Relaxed surfaces of Ni5Zn8 (I-43m)

Miller indices refer to the conventional cell with roughly a = 8.6 Å. A slab's termination, or an adsorbate's site, needn't be the most stable one. Unless it was free, the lattice is the bulk crystal's, which may come from another functional.

A (110) slab with O added as an adsorbate (Ni20OZn32), relaxed in RPBE with the first 35 atoms held:
53
Lattice="7.6433 0 0 -2.5478 7.2062 0 0 0 24.8216" pbc="T T F"
Zn 3.079 1.273 5.792
Zn 0.174 3.328 5.792
Zn 5.314 3.743 5.903
Zn 2.725 3.853 5.88
Zn 1.757 6.258 5.903
Ni 5.697 1.235 6.019
Ni -0.735 5.783 6.019
Ni 4.211 5.956 6.084
Zn 0.526 0.744 6.461
Ni 1.76 2.489 7.943
Zn 4.263 2.2 7.958
Ni 6.764 2.458 7.992
Zn 0.653 4.752 7.958
Ni 0.063 7.197 7.992
Zn 5.676 5.495 8.082
Zn 3.289 7.183 8.082
Ni 3.302 4.669 8.187
Zn 0.539 0.763 9.298
Zn 5.28 3.656 9.915
Zn 1.687 6.197 9.915
Zn 3.034 1.315 10.111
Zn 0.229 3.299 10.111
Ni 4.226 5.977 10.176
Ni 5.862 1.249 10.251
Ni -0.776 5.943 10.251
Zn 2.738 3.872 10.461
Zn 0.19 0.269 11.861
Ni 4.319 2.34 12.071
Ni 1.678 2.374 12.145
Ni 0.767 4.852 12.071
Zn 5.582 4.918 12.21
Zn 2.776 6.902 12.21
Zn 2.733 0.053 12.407
Zn -0.861 2.594 12.407
Zn 3.087 4.366 13.024
Ni 0.745 1.053 14.189
Zn 3.149 1.901 14.211
Zn 0.743 3.603 14.211
Ni 4.331 6.126 14.216
Zn 5.753 1.127 14.431
Ni 5.194 3.631 14.351
Zn -0.855 5.799 14.431
Ni 1.693 6.107 14.351
Zn 3.061 4.328 15.701
Ni 1.688 2.387 16.217
Zn 2.865 0.211 16.314
Ni 4.401 2.235 16.283
Zn -0.756 2.772 16.314
Ni 0.64 4.894 16.283
Zn 0.281 0.398 16.557
Zn 5.488 4.809 16.685
Zn 2.705 6.777 16.685
O 4.41 6.237 17.521

A (110) slab with O added as an adsorbate (Ni20OZn32), relaxed in RPBE with the first 35 atoms held:
53
Lattice="7.6433 0 0 -2.5478 7.2062 0 0 0 24.8216" pbc="T T F"
Zn 3.079 1.273 5.792
Zn 0.174 3.328 5.792
Zn 5.314 3.743 5.903
Zn 2.725 3.853 5.88
Zn 1.757 6.258 5.903
Ni 5.697 1.235 6.019
Ni -0.735 5.783 6.019
Ni 4.211 5.956 6.084
Zn 0.526 0.744 6.461
Ni 1.76 2.489 7.943
Zn 4.263 2.2 7.958
Ni 6.764 2.458 7.992
Zn 0.653 4.752 7.958
Ni 0.063 7.197 7.992
Zn 5.676 5.495 8.082
Zn 3.289 7.183 8.082
Ni 3.302 4.669 8.187
Zn 0.539 0.763 9.298
Zn 5.28 3.656 9.915
Zn 1.687 6.197 9.915
Zn 3.034 1.315 10.111
Zn 0.229 3.299 10.111
Ni 4.226 5.977 10.176
Ni 5.862 1.249 10.251
Ni -0.776 5.943 10.251
Zn 2.738 3.872 10.461
Zn 0.19 0.269 11.861
Ni 4.319 2.34 12.071
Ni 1.678 2.374 12.145
Ni 0.767 4.852 12.071
Zn 5.582 4.918 12.21
Zn 2.776 6.902 12.21
Zn 2.733 0.053 12.407
Zn -0.861 2.594 12.407
Zn 3.087 4.366 13.024
Ni 0.681 1.103 14.147
Zn 5.656 1.143 14.253
Zn 3.088 1.846 14.266
Zn 0.768 3.629 14.263
Ni 5.155 3.595 14.315
Zn -0.838 5.823 14.346
Ni 1.668 6.07 14.302
Ni 4.313 6.101 14.467
Zn 2.993 4.391 15.865
Ni 1.684 2.366 16.245
Zn -0.75 2.484 16.216
Ni 4.392 2.241 16.299
Zn 0.41 0.15 16.417
Ni 0.553 4.89 16.376
Zn 2.826 7.03 16.447
Zn 5.514 4.643 16.546
Zn 2.966 0.378 17.038
O -0.773 5.944 17.347
